Relaxed structures from a DFT study of an interstitial O2 molecule in amorphous In-Ga-Zn oxide (In:Ga:Zn = 5:1:3)

They can include metastable forms and reference structures, such as a clean host or a free molecule. Learned potentials proposed many of the starting structures, and made any amorphous part.

A periodic cell (Ga8In40O98Zn24, net moment 2 μB), relaxed in r2SCAN:
170
Lattice="12.8931 0 0 0 12.8931 0 0 0 12.8931" pbc="T T T"
O 7.604 3.091 0.148
O 4.197 10.167 0.118
O 5.79 7.946 0.344
Zn 9.22 1.942 0.392
O 7.346 10.543 0.356
O 12.052 8.395 0.484
In 1.485 4.782 0.712
O 4.234 2.655 0.913
O 9.101 8.484 0.919
In 6.18 1.71 1.019
O 12.429 2.934 1.049
O 3.33 5.847 0.994
In 3.811 7.895 1.19
O 8.253 0.683 1.533
O 9.622 5.65 1.534
Zn 0.565 7.688 1.466
O 6.18 5.495 1.645
Zn 7.138 8.915 1.635
Zn 1.006 11.788 1.562
O 12.707 5.793 1.668
In 10.858 9.79 1.708
Zn 4.504 11.244 1.715
In 7.959 4.324 1.868
O 5.493 12.874 1.934
Zn 2.84 1.881 2.039
O 9.652 2.938 2.069
O 1.28 0.747 2.212
In 4.428 4.394 2.22
In 7.517 11.701 2.211
In 11.195 4.364 2.313
Ga 9.4 7.264 2.295
Ga 12.582 1.683 2.429
O 2.305 3.746 2.385
O 2.036 8.096 2.522
O 2.703 11.198 2.544
O 5.976 10.243 2.624
O 12.601 10.723 2.558
O 11.267 0.476 2.786
O 6.33 2.984 2.814
O 9.329 10.704 2.861
O 4.66 7.901 3.124
O 7.862 7.847 3.171
O 10.75 8.08 3.251
In 9.276 1.196 3.378
In 6.232 6.588 3.581
O 12.43 3.024 3.731
In 1.468 9.828 3.704
O 3.743 1.469 3.753
Zn 1.205 4.109 3.874
O 7.764 5.138 3.885
O 7.392 0.015 4.026
Zn 5.531 0.501 4.014
O 10.758 5.328 4.217
O 4.491 5.356 4.177
In 2.926 7.056 4.247
In 2.724 12.558 4.182
In 11.646 11.914 4.328
Zn 9.358 9.32 4.359
In 12.18 6.836 4.486
In 5.177 9.658 4.465
O 1.177 5.866 4.588
In 7.016 3.31 4.814
O 0.335 8.572 4.803
O 9.003 2.626 4.911
O 0.97 11.584 4.887
O 4.58 11.697 4.935
O 3.144 9.168 4.96
Zn 8.923 6.043 5.086
O 9.803 12.883 5.083
O 7.328 9.988 5.182
O 10.781 10.283 5.345
Zn 10.35 3.891 5.5
O 1.679 3.289 5.615
O 5.949 7.671 5.632
O 5.72 1.872 5.748
Zn 0.014 2.374 5.673
In 3.604 2.388 5.701
In 8.058 11.853 5.711
O 12.232 0.591 5.896
O 8.932 7.804 5.934
O 2.813 0.503 6.17
O 6.695 4.662 6.37
O 3.103 6.729 6.384
Ga 7.335 8.634 6.437
In 5.021 5.893 6.461
In 12.2 9.263 6.463
Zn 1.985 5.059 6.587
O 11.817 7.076 6.587
In 10.276 1.105 6.791
O 9.465 5.117 6.777
Zn 2.887 8.663 6.842
O 11.46 3.008 6.854
O 3.851 4.036 6.947
In 0.953 12.546 6.891
In 4.233 11.906 7.095
O 6.453 12.145 7.141
O 4.34 9.775 7.614
O 12.5 11.061 7.635
O 9.143 11.893 7.57
In 6.483 1.357 7.713
O 8.564 2.08 7.675
In 9.936 7.052 7.697
O 1.135 8.692 7.694
In 7.938 4.354 8.017
Zn 11.887 4.27 8.204
O 0.846 5.16 8.205
O 7.445 9.253 8.155
O 2.329 11.611 8.174
O 1.076 1.267 8.343
O 10.951 8.82 8.384
O 4.571 0.684 8.487
In 12.885 7.096 8.498
Ga 4.619 4.029 8.635
O 5.205 5.784 8.582
In 10.637 10.881 8.603
O 10.927 0.772 8.942
O 6.246 3.209 8.916
In 7.481 11.31 8.898
O 8.344 6.362 8.989
Zn 2.84 1.277 9.076
O 11.183 5.843 9.063
In 1.049 10.244 9.138
Ga 12.564 1.485 9.403
Ga 4.439 9.748 9.419
Zn 7.225 7.869 9.543
O 7.254 0.464 9.568
O 3.238 3.312 9.633
In 9.052 1.513 9.737
O 12.517 3.27 9.919
O 8.714 3.616 10.003
In 1.495 4.5 10.167
O 2.618 6.341 10.204
O 5.267 8.266 10.236
O 5.636 11.04 10.162
Zn 4.528 6.439 10.256
O 0.359 8.275 10.296
O 2.807 9.907 10.348
O 12.166 10.815 10.315
O 9.365 11.407 10.286
Zn 5.294 0.355 10.371
In 9.691 5.462 10.591
O 3.248 0.812 11.002
In 6.881 3.727 11.132
O 7.844 8.922 11.092
O 12.769 0.813 11.211
Ga 1.572 7.31 11.315
O 5.093 4.851 11.445
O 10.445 7.309 11.449
In 11.601 9.052 11.416
In 11.083 12.34 11.375
Zn 1.652 0.143 11.619
O 5.696 1.948 11.553
O 10.175 1.405 11.682
In 3.805 2.858 11.717
O 7.8 5.789 11.764
In 11.936 2.836 11.943
O 0.57 5.872 11.908
In 5.965 9.611 11.892
O 1.775 3.418 12.013
Zn 8.81 10.408 11.978
O 7.853 12.853 11.986
O 10.818 4.541 12.109
Zn 8.624 7.506 12.235
Ga 2.584 10.118 12.161
O 6.676 12.642 12.243
O 10.65 10.718 12.643
O 1.385 11.426 12.588
Zn 6.048 6.091 12.692
Zn 11.62 6.244 12.743
O 2.155 8.366 12.693

A periodic cell (Ga8In40O98Zn24, net moment 2 μB), relaxed in HSE06:
170
Lattice="12.8931 0 0 0 12.8931 0 0 0 12.8931" pbc="T T T"
O 4.221 10.207 0.095
O 7.584 3.092 0.177
O 5.771 7.951 0.348
Zn 9.202 1.939 0.414
O 7.348 10.538 0.369
O 12.083 8.438 0.505
In 1.501 4.783 0.7
O 4.249 2.664 0.922
O 9.127 8.484 0.913
O 12.366 2.921 1.012
O 3.322 5.854 1.006
In 6.178 1.729 1.077
In 3.804 7.887 1.192
Zn 0.547 7.647 1.494
O 8.244 0.68 1.558
O 6.179 5.485 1.647
O 9.614 5.638 1.558
O 12.698 5.763 1.625
Zn 7.138 8.924 1.636
Zn 1.019 11.785 1.568
In 10.871 9.801 1.717
Zn 4.509 11.25 1.715
In 7.956 4.322 1.896
O 5.5 12.884 1.953
O 1.254 0.77 2.114
Zn 2.839 1.881 2.053
O 9.642 2.94 2.084
In 4.42 4.409 2.211
In 7.519 11.697 2.225
In 11.186 4.36 2.322
Ga 9.407 7.268 2.284
Ga 12.566 1.682 2.389
O 2.308 3.752 2.371
O 2.029 8.108 2.518
O 5.975 10.253 2.642
O 12.6 10.739 2.572
O 2.707 11.205 2.569
O 11.259 0.49 2.821
O 6.322 2.995 2.839
O 9.326 10.691 2.846
O 7.855 7.83 3.146
O 4.654 7.908 3.117
O 10.752 8.069 3.252
In 9.268 1.194 3.397
In 6.222 6.594 3.564
O 12.447 3.024 3.693
In 1.454 9.828 3.707
O 3.715 1.438 3.769
Zn 1.214 4.118 3.867
O 7.738 5.147 3.894
Zn 5.54 0.486 4.04
O 7.406 12.889 4.04
O 10.767 5.323 4.223
O 4.482 5.378 4.154
In 2.921 7.065 4.237
In 2.751 12.52 4.222
In 11.654 11.934 4.345
Zn 9.377 9.331 4.356
O 1.17 5.887 4.543
In 12.175 6.837 4.507
In 5.176 9.652 4.465
In 7 3.319 4.825
O 0.317 8.581 4.803
O 8.973 2.64 4.889
O 0.977 11.59 4.889
O 3.141 9.164 4.951
O 4.587 11.679 4.969
O 9.803 0.01 5.117
Zn 8.92 6.054 5.069
O 7.337 9.998 5.189
O 10.802 10.298 5.333
Zn 10.315 3.891 5.512
Zn 12.888 2.383 5.637
O 1.676 3.292 5.608
O 5.95 7.677 5.626
O 5.709 1.874 5.748
In 3.589 2.369 5.702
In 8.066 11.854 5.729
O 12.245 0.591 5.911
O 8.93 7.808 5.933
O 2.815 0.494 6.187
O 6.669 4.658 6.372
In 5.014 5.9 6.444
O 3.102 6.722 6.364
Ga 7.337 8.642 6.43
In 12.194 9.266 6.463
Zn 1.999 5.048 6.601
O 11.818 7.072 6.587
In 10.296 1.105 6.813
O 11.457 3.016 6.842
O 9.426 5.121 6.769
Zn 2.88 8.664 6.838
O 3.848 4.023 6.928
In 0.95 12.534 6.899
In 4.233 11.896 7.116
O 6.46 12.157 7.147
O 4.337 9.772 7.626
O 12.486 11.053 7.646
O 9.145 11.854 7.583
In 6.485 1.353 7.708
O 8.566 2.069 7.665
In 9.934 7.037 7.676
O 1.12 8.68 7.697
In 7.911 4.368 8.014
O 7.439 9.261 8.146
O 2.317 11.565 8.134
Zn 11.916 4.256 8.215
O 0.853 5.174 8.225
O 10.945 8.804 8.348
O 1.077 1.221 8.375
O 4.569 0.677 8.482
In 12.865 7.099 8.502
Ga 4.625 4.022 8.609
O 5.194 5.776 8.556
In 10.627 10.841 8.613
O 10.916 0.81 8.945
O 6.246 3.201 8.887
In 7.481 11.316 8.895
O 11.172 5.836 9.042
O 8.347 6.368 8.979
Zn 2.848 1.307 9.091
In 1.046 10.232 9.129
Ga 12.567 1.474 9.418
Ga 4.45 9.742 9.426
Zn 7.237 7.892 9.54
O 7.266 0.466 9.564
O 3.252 3.324 9.628
In 9.04 1.535 9.72
O 12.545 3.257 9.935
O 8.686 3.625 9.994
In 1.517 4.507 10.178
O 2.631 6.336 10.211
Zn 4.539 6.433 10.236
O 5.273 8.265 10.243
O 5.657 11.025 10.16
O 0.363 8.265 10.296
O 2.808 9.921 10.335
O 12.166 10.794 10.317
O 9.375 11.386 10.291
Zn 5.287 0.386 10.354
In 9.677 5.48 10.564
O 3.232 0.838 11.013
O 7.846 8.91 11.109
O 12.737 0.8 11.218
In 6.888 3.728 11.155
Ga 1.593 7.319 11.309
O 5.122 4.861 11.441
O 10.482 7.314 11.445
In 11.063 12.326 11.357
O 5.703 1.965 11.541
In 11.64 9.055 11.452
Zn 1.638 0.162 11.647
O 10.14 1.392 11.679
In 3.83 2.866 11.721
O 7.819 5.793 11.76
In 11.866 2.821 11.923
O 0.598 5.879 11.905
In 5.976 9.606 11.899
O 1.83 3.45 12.014
Zn 8.827 10.374 12.005
O 7.819 12.832 11.993
O 10.799 4.543 12.052
Ga 2.609 10.128 12.149
Zn 8.66 7.502 12.232
O 6.665 12.645 12.238
O 10.664 10.726 12.648
O 1.416 11.428 12.593
Zn 6.075 6.099 12.699
Zn 11.643 6.208 12.7
O 2.203 8.373 12.671

A periodic cell (Ga8In40O98Zn24, charge -1, net moment 1 μB), relaxed in r2SCAN:
170
Lattice="12.8931 0 0 0 12.8931 0 0 0 12.8931" pbc="T T T"
O 3.917 12.514 0.06
O 7.648 3.086 0.152
O 4.106 9.814 0.264
O 7.307 10.699 0.269
Zn 9.262 1.931 0.386
O 5.91 7.896 0.367
O 12.003 8.361 0.493
In 1.466 4.78 0.706
In 6.227 1.619 0.873
O 4.286 2.639 0.938
O 9.05 8.473 0.928
O 12.4 2.931 1.04
O 3.325 5.836 0.992
In 3.844 7.868 1.186
O 8.287 0.626 1.429
Zn 0.597 7.708 1.404
O 9.608 5.607 1.55
Zn 7.156 8.907 1.64
Zn 1.039 11.761 1.585
O 6.183 5.378 1.671
O 12.704 5.79 1.654
In 10.853 9.773 1.716
Zn 4.5 11.245 1.669
In 7.971 4.235 1.916
O 1.259 0.755 2.028
Zn 2.855 1.824 2.01
O 5.592 12.874 1.976
O 9.669 2.89 2.1
In 4.385 4.369 2.206
In 7.508 11.695 2.182
In 11.205 4.344 2.306
Ga 9.39 7.236 2.282
Ga 12.586 1.66 2.398
O 2.292 3.704 2.359
O 2.038 8.072 2.525
O 5.979 10.209 2.592
O 12.612 10.698 2.568
O 2.726 11.187 2.581
O 11.279 0.447 2.786
O 9.308 10.68 2.84
O 6.431 2.777 2.913
O 4.679 7.834 3.124
O 7.862 7.788 3.19
O 10.736 8.058 3.242
In 9.281 1.14 3.37
In 6.242 6.523 3.577
O 3.75 1.437 3.75
O 12.449 2.987 3.722
In 1.481 9.801 3.717
Zn 5.711 0.898 3.785
Zn 1.214 4.075 3.865
O 7.786 5.081 3.909
O 7.436 0.023 4.016
O 4.494 5.293 4.167
O 10.778 5.315 4.207
In 2.923 7.007 4.229
In 11.679 11.898 4.338
In 2.912 12.451 4.266
Zn 9.349 9.321 4.356
In 5.193 9.587 4.446
In 12.188 6.838 4.471
O 1.167 5.834 4.567
O 0.331 8.565 4.825
In 7.111 3.292 4.904
O 3.14 9.079 4.944
O 1.039 11.582 4.885
O 9.094 2.571 4.96
Zn 8.952 6.022 5.087
O 4.603 11.514 5.08
O 9.812 12.831 5.103
O 7.376 9.952 5.174
O 10.804 10.258 5.315
Zn 10.422 3.893 5.494
O 1.718 3.255 5.6
O 5.963 7.638 5.618
Zn 0.062 2.33 5.681
In 3.646 2.351 5.705
In 8.024 11.847 5.72
O 5.766 1.879 5.788
O 12.251 0.561 5.875
O 8.953 7.766 5.936
O 2.887 0.469 6.216
O 6.732 4.673 6.413
O 3.104 6.67 6.374
Ga 7.356 8.595 6.428
In 5.036 5.881 6.476
In 12.177 9.245 6.484
Zn 2.01 5.005 6.592
O 11.81 7.052 6.587
In 10.279 1.128 6.755
O 11.502 2.989 6.844
O 9.49 5.078 6.782
Zn 2.865 8.607 6.823
O 3.886 4.007 6.943
In 0.982 12.51 6.875
In 4.26 11.82 7.182
O 6.462 12.115 7.184
O 12.515 11.045 7.642
O 9.11 11.808 7.59
O 8.55 2.012 7.708
In 9.934 7.033 7.715
O 1.13 8.663 7.698
O 4.3 9.665 7.651
In 6.477 1.302 7.788
In 7.981 4.306 8.046
Zn 11.893 4.233 8.217
O 0.854 5.12 8.193
O 7.439 9.169 8.151
O 2.326 11.583 8.205
O 1.062 1.286 8.256
O 10.921 8.83 8.373
In 0.001 7.052 8.477
O 4.586 0.633 8.558
Ga 4.648 4.025 8.633
O 5.208 5.783 8.596
In 10.656 10.91 8.628
O 10.95 0.747 8.893
O 6.261 3.188 8.945
In 7.48 11.237 8.919
Zn 2.828 1.312 8.999
O 8.356 6.323 9.005
O 11.191 5.812 9.069
In 1.064 10.206 9.158
Ga 12.594 1.429 9.394
Ga 4.444 9.598 9.445
O 3.265 3.351 9.628
Zn 7.215 7.829 9.577
O 7.244 0.391 9.68
In 9.068 1.395 9.765
O 12.539 3.223 9.909
O 8.745 3.549 10.011
O 5.696 10.855 10.069
In 1.501 4.467 10.163
O 2.607 6.319 10.196
Zn 4.521 6.36 10.309
O 0.32 8.239 10.27
O 5.273 8.161 10.319
O 12.169 10.778 10.323
O 9.402 11.523 10.325
O 2.816 9.833 10.397
Zn 5.287 0.311 10.454
In 9.694 5.424 10.604
O 3.058 0.984 10.887
In 6.908 3.697 11.136
O 7.855 8.963 11.076
O 12.796 0.776 11.204
Ga 1.522 7.263 11.286
In 11.577 9.021 11.42
In 11.146 12.311 11.437
O 5.112 4.805 11.484
O 10.424 7.28 11.454
O 5.737 1.913 11.609
Zn 1.723 0.068 11.712
O 10.195 1.364 11.689
In 3.805 2.828 11.727
O 7.811 5.772 11.744
In 11.96 2.81 11.925
O 0.525 5.82 11.87
In 5.945 9.637 11.928
O 1.785 3.43 12.029
Zn 8.773 10.512 11.95
O 10.814 4.5 12.117
O 4.84 12.102 12.085
Zn 8.595 7.535 12.205
Ga 2.543 10.01 12.216
O 1.331 11.33 12.588
Zn 6.1 6.047 12.724
O 2.009 8.273 12.715
O 10.639 10.685 12.652
Zn 11.6 6.218 12.752

A periodic cell (Ga8In40O98Zn24, charge -1, net moment 1 μB), relaxed in HSE06:
170
Lattice="12.8931 0 0 0 12.8931 0 0 0 12.8931" pbc="T T T"
O 3.96 12.514 0.049
O 7.647 3.086 0.175
O 4.112 9.821 0.249
O 7.305 10.675 0.285
Zn 9.249 1.915 0.407
O 5.899 7.892 0.379
O 12.018 8.4 0.508
In 1.463 4.794 0.682
In 6.233 1.636 0.906
O 9.065 8.463 0.93
O 4.307 2.662 0.963
O 12.34 2.916 0.998
O 3.297 5.879 0.983
In 3.841 7.897 1.19
Zn 0.609 7.698 1.392
O 8.303 0.609 1.455
O 9.591 5.588 1.576
O 12.69 5.777 1.602
Zn 7.163 8.911 1.647
Zn 1.05 11.769 1.597
O 6.179 5.346 1.68
In 10.862 9.784 1.726
Zn 4.504 11.253 1.674
O 1.241 0.785 1.956
Zn 2.855 1.839 2.034
In 7.971 4.212 1.953
O 5.615 12.883 1.985
O 9.674 2.883 2.118
In 4.337 4.427 2.167
In 7.507 11.692 2.191
O 2.279 3.724 2.331
In 11.199 4.344 2.302
Ga 9.393 7.233 2.278
Ga 12.57 1.665 2.363
O 2.039 8.104 2.52
O 5.974 10.215 2.608
O 12.611 10.717 2.583
O 2.731 11.203 2.606
O 11.279 0.462 2.828
O 9.297 10.659 2.824
O 6.52 2.726 2.943
O 4.677 7.835 3.12
O 7.852 7.758 3.175
O 10.732 8.055 3.242
In 9.274 1.135 3.39
In 6.228 6.513 3.563
O 12.467 2.998 3.682
In 1.474 9.81 3.725
Zn 5.739 0.905 3.792
O 3.743 1.413 3.763
Zn 1.222 4.099 3.855
O 7.759 5.076 3.926
O 7.456 12.888 4.032
O 4.473 5.304 4.13
O 10.787 5.327 4.198
In 2.919 7.018 4.218
In 2.933 12.431 4.302
Zn 9.364 9.332 4.355
In 5.189 9.579 4.446
In 11.691 11.919 4.36
O 1.157 5.873 4.501
In 12.183 6.854 4.475
O 0.313 8.584 4.822
In 7.126 3.284 4.927
O 3.135 9.067 4.939
O 1.05 11.591 4.895
O 9.105 2.574 4.968
Zn 8.943 6.039 5.066
O 4.588 11.477 5.122
O 9.813 12.843 5.146
O 7.375 9.954 5.181
O 10.823 10.272 5.304
Zn 10.413 3.921 5.495
Zn 0.056 2.347 5.635
O 1.726 3.27 5.584
O 5.963 7.625 5.613
In 3.642 2.339 5.702
In 8.031 11.838 5.74
O 5.764 1.879 5.791
O 12.267 0.575 5.881
O 8.95 7.771 5.935
O 2.89 0.471 6.233
O 6.703 4.65 6.424
O 3.107 6.653 6.354
Ga 7.351 8.592 6.419
In 5.034 5.878 6.471
In 12.172 9.249 6.481
Zn 2.034 4.986 6.621
O 11.811 7.048 6.578
In 10.291 1.18 6.743
O 11.514 3.017 6.824
O 9.45 5.083 6.769
Zn 2.86 8.597 6.821
O 3.888 3.989 6.935
In 0.977 12.51 6.885
In 4.252 11.808 7.206
O 6.456 12.122 7.186
O 12.499 11.041 7.649
O 9.084 11.722 7.606
O 8.539 2.005 7.699
In 9.932 7.017 7.69
O 1.115 8.654 7.697
O 4.281 9.662 7.674
In 6.469 1.293 7.786
In 7.959 4.313 8.047
O 7.408 9.158 8.141
Zn 11.929 4.226 8.23
O 0.864 5.139 8.216
O 2.31 11.561 8.188
O 1.063 1.252 8.289
O 10.92 8.809 8.338
In 12.869 7.059 8.475
O 4.588 0.615 8.576
Ga 4.656 4.009 8.62
O 5.201 5.766 8.58
In 10.643 10.867 8.63
O 10.926 0.799 8.871
O 6.26 3.172 8.939
In 7.458 11.225 8.909
Zn 2.834 1.312 9.033
O 11.179 5.808 9.044
O 8.361 6.323 8.992
In 1.056 10.195 9.145
Ga 12.582 1.425 9.395
Ga 4.445 9.583 9.461
O 3.278 3.353 9.628
Zn 7.22 7.839 9.574
O 7.256 0.382 9.672
In 9.053 1.412 9.746
O 12.56 3.215 9.925
O 8.723 3.556 10.002
O 5.711 10.823 10.084
In 1.525 4.471 10.175
O 2.622 6.314 10.205
Zn 4.533 6.342 10.301
O 5.274 8.15 10.33
O 0.317 8.231 10.263
O 12.167 10.758 10.322
O 9.416 11.501 10.324
O 2.806 9.831 10.389
Zn 5.312 0.334 10.463
In 9.682 5.445 10.576
O 3.045 1.007 10.925
O 7.861 8.95 11.086
O 12.75 0.765 11.198
In 6.921 3.698 11.159
Ga 1.536 7.272 11.27
O 10.454 7.288 11.445
In 11.607 9.027 11.45
In 11.12 12.297 11.418
O 5.139 4.803 11.491
O 5.75 1.925 11.631
Zn 1.681 0.104 11.728
O 10.16 1.357 11.678
In 3.829 2.834 11.738
O 7.824 5.779 11.732
O 0.541 5.826 11.847
In 11.878 2.799 11.9
In 5.961 9.612 11.934
O 1.845 3.47 12.031
Zn 8.775 10.501 11.963
O 10.793 4.511 12.065
O 4.861 12.117 12.088
Zn 8.628 7.533 12.204
Ga 2.547 10.018 12.205
O 1.36 11.344 12.598
Zn 6.132 6.046 12.742
Zn 11.619 6.197 12.709
O 2.012 8.283 12.699
O 10.645 10.693 12.657

A periodic cell (Ga8In40O98Zn24, charge -2), relaxed in r2SCAN:
170
Lattice="12.8931 0 0 0 12.8931 0 0 0 12.8931" pbc="T T T"
O 4.085 10.101 0.181
O 7.243 10.914 0.227
O 11.193 1.137 0.263
O 7.514 3.161 0.264
O 5.819 7.959 0.369
Zn 9.302 1.811 0.484
O 11.99 8.367 0.523
In 1.348 4.726 0.683
O 12.49 3.319 0.908
In 6.229 1.62 0.977
O 4.286 2.611 0.962
O 3.226 5.883 0.955
O 8.937 8.582 0.986
In 3.806 7.901 1.151
O 1.129 0.867 1.372
Zn 0.605 7.707 1.416
O 8.209 0.631 1.55
O 9.519 5.614 1.574
Zn 0.942 11.793 1.591
O 6.154 5.403 1.661
O 12.68 5.913 1.749
Zn 7.04 8.826 1.722
Zn 4.461 11.251 1.711
In 10.805 9.794 1.76
Ga 12.298 1.65 1.876
Zn 2.743 1.838 1.992
In 7.939 4.199 2.008
O 5.46 12.853 1.968
In 4.305 4.432 2.1
O 9.667 2.898 2.17
In 7.466 11.676 2.25
O 2.285 3.715 2.323
In 11.177 4.416 2.314
Ga 9.321 7.259 2.252
O 2.048 8.15 2.514
O 5.943 10.199 2.6
O 12.581 10.723 2.595
O 2.657 11.284 2.555
O 11.274 0.487 2.921
O 9.266 10.698 2.904
O 6.447 2.701 3.008
O 4.659 7.846 3.098
O 7.795 7.718 3.216
O 10.661 8.086 3.228
In 9.262 1.113 3.439
O 12.441 2.955 3.472
In 6.16 6.46 3.604
O 3.625 1.417 3.722
In 1.455 9.832 3.716
Zn 5.649 0.878 3.832
Zn 1.146 4.102 3.768
O 7.71 5.033 3.971
O 4.383 5.295 4.122
O 7.379 12.875 4.095
O 10.712 5.37 4.216
In 2.875 7.007 4.199
In 2.891 12.431 4.315
In 12.157 6.867 4.418
Zn 9.333 9.35 4.409
In 11.679 11.927 4.383
O 1.121 5.839 4.541
In 5.17 9.559 4.465
O 0.316 8.574 4.804
O 3.112 9.066 4.943
O 1.028 11.575 4.93
O 9.12 2.566 5.034
In 7.101 3.213 4.988
Zn 8.878 6.119 5.026
O 4.551 11.469 5.1
O 7.296 9.947 5.218
O 9.766 12.783 5.212
O 10.818 10.27 5.319
Zn 12.821 2.408 5.38
O 1.646 3.276 5.519
Zn 10.311 4.041 5.577
O 5.894 7.566 5.61
In 3.547 2.356 5.705
O 12.269 0.637 5.792
O 5.662 1.822 5.793
In 8.005 11.826 5.846
O 8.914 7.865 5.899
O 2.86 0.453 6.229
O 6.554 4.612 6.392
O 3.016 6.655 6.373
Ga 7.261 8.549 6.435
In 4.901 5.836 6.492
In 12.19 9.269 6.487
In 10.323 1.294 6.649
Zn 1.876 4.989 6.566
O 11.809 7.068 6.552
O 11.525 3.12 6.772
O 9.275 5.183 6.759
Zn 2.798 8.579 6.809
In 0.929 12.636 6.914
O 3.768 3.989 6.986
In 4.182 11.787 7.208
O 6.365 11.991 7.191
In 9.955 7.109 7.639
O 12.561 11.071 7.615
O 8.489 1.624 7.664
O 1.098 8.679 7.716
O 4.128 9.67 7.738
In 6.392 1.17 7.811
O 8.964 11.513 7.862
In 7.64 4.718 8.128
O 0.852 5.173 8.242
O 7.011 9.03 8.152
O 1.115 1.368 8.299
Zn 11.877 4.265 8.27
O 10.981 8.892 8.36
O 2.281 11.747 8.354
In 12.835 7.087 8.524
O 4.513 0.526 8.611
O 11.11 0.569 8.567
Ga 4.612 3.858 8.633
O 5.335 5.611 8.617
In 10.772 11.01 8.73
O 6.199 2.986 8.91
O 8.345 6.628 8.872
O 11.13 5.873 9.037
In 7.21 10.947 8.963
In 1.052 10.243 9.153
Zn 2.705 0.844 9.254
Ga 12.552 1.456 9.341
In 9.064 0.688 9.456
Ga 4.305 9.512 9.527
O 7.093 0.055 9.692
O 3.289 3.243 9.707
Zn 7.124 7.806 9.75
O 12.534 3.261 9.897
O 8.487 4.039 9.864
In 1.549 4.399 10.167
O 2.721 6.234 10.295
O 0.361 8.198 10.313
O 5.359 10.904 10.26
Zn 4.65 6.192 10.376
O 5.208 8.128 10.401
O 2.689 9.748 10.418
O 12.26 10.815 10.38
Zn 5.213 0.104 10.499
In 9.554 5.672 10.575
O 9.759 11.914 10.56
O 10.178 2.027 10.7
O 7.839 9.489 10.837
O 12.882 0.843 11.075
In 7.049 3.219 11.073
O 3.208 0.732 11.176
Ga 1.606 7.243 11.303
O 8.899 1.77 11.445
O 10.419 7.493 11.385
O 5.342 4.638 11.486
O 7.702 6.524 11.506
In 11.685 9.111 11.469
O 5.761 1.622 11.696
In 3.914 2.783 11.732
In 11.451 12.395 11.79
In 11.732 2.939 11.881
O 0.531 5.845 11.897
O 1.908 3.402 12.03
In 5.949 9.682 11.971
Zn 8.758 10.958 11.966
O 10.69 4.725 12.061
Zn 8.693 8.072 12.074
Zn 1.601 0.485 12.155
Ga 2.46 10.117 12.203
O 1.265 11.423 12.599
Zn 6.28 6.014 12.692
Zn 11.591 6.322 12.714
O 2.053 8.334 12.721
O 10.642 10.682 12.721
